Relaxed crystal structures

Zr2Be (I4/mcm), relaxed in r2SCAN:
{"group": "I4/mcm", "cell": {"a": 6.865, "c": 4.587}, "sites": [["Zr", "8h", 0.1573, 0.6573, 0], ["Be", "4a", 0, 0, 0.25]]}

Ta2Be (I4/mcm), relaxed in r2SCAN:
{"group": "I4/mcm", "cell": {"a": 6.012, "c": 4.896}, "sites": [["Ta", "8h", 0.1601, 0.6601, 0], ["Be", "4a", 0, 0, 0.25]]}

Ti2Be (I4/mcm), relaxed in r2SCAN:
{"group": "I4/mcm", "cell": {"a": 6.377, "c": 4.139}, "sites": [["Ti", "8h", 0.153, 0.653, 0], ["Be", "4a", 0, 0, 0.25]]}

Mo2Be (I4/mcm), relaxed in r2SCAN:
{"group": "I4/mcm", "cell": {"a": 5.736, "c": 4.731}, "sites": [["Mo", "8h", 0.1676, 0.6676, 0], ["Be", "4a", 0, 0, 0.25]]}

Nb2Be (I4/mcm), relaxed in r2SCAN:
{"group": "I4/mcm", "cell": {"a": 6.049, "c": 4.866}, "sites": [["Nb", "8h", 0.1594, 0.6594, 0], ["Be", "4a", 0, 0, 0.25]]}

BeB2 (P63/mmc), relaxed in r2SCAN:
{"group": "P6_3/mmc", "cell": {"a": 2.999, "c": 4.993}, "sites": [["Be", "2b", 0, 0, 0.25], ["B", "4f", "1/3", "2/3", 0.055]]}

BeB2 (Fmm2), relaxed in r2SCAN:
{"group": "Fmm2", "cell": {"a": 2.976, "b": 5.12, "c": 6.014}, "sites": [["B", "8c", 0, 0.3391, 0], ["Be", "4a", 0, 0, 0.172]]}

Tc2Be (I4/mmm), relaxed in r2SCAN:
{"group": "I4/mmm", "cell": {"a": 2.971, "c": 8.375}, "sites": [["Tc", "4e", 0, 0, 0.3361], ["Be", "2a", 0, 0, 0]]}

Tc2Be (I4/mcm), relaxed in r2SCAN:
{"group": "I4/mcm", "cell": {"a": 5.59, "c": 4.557}, "sites": [["Tc", "8h", 0.1609, 0.6609, 0], ["Be", "4a", 0, 0, 0.25]]}

BeB2 (R3m), relaxed in PBEsol:
{"group": "R3m", "cell": {"a": 2.959, "c": 8.838}, "sites": [["Be", "3a", 0, 0, 0], ["B", "3a", 0, 0, 0.7775], ["B", "3a", 0, 0, 0.4565]]}
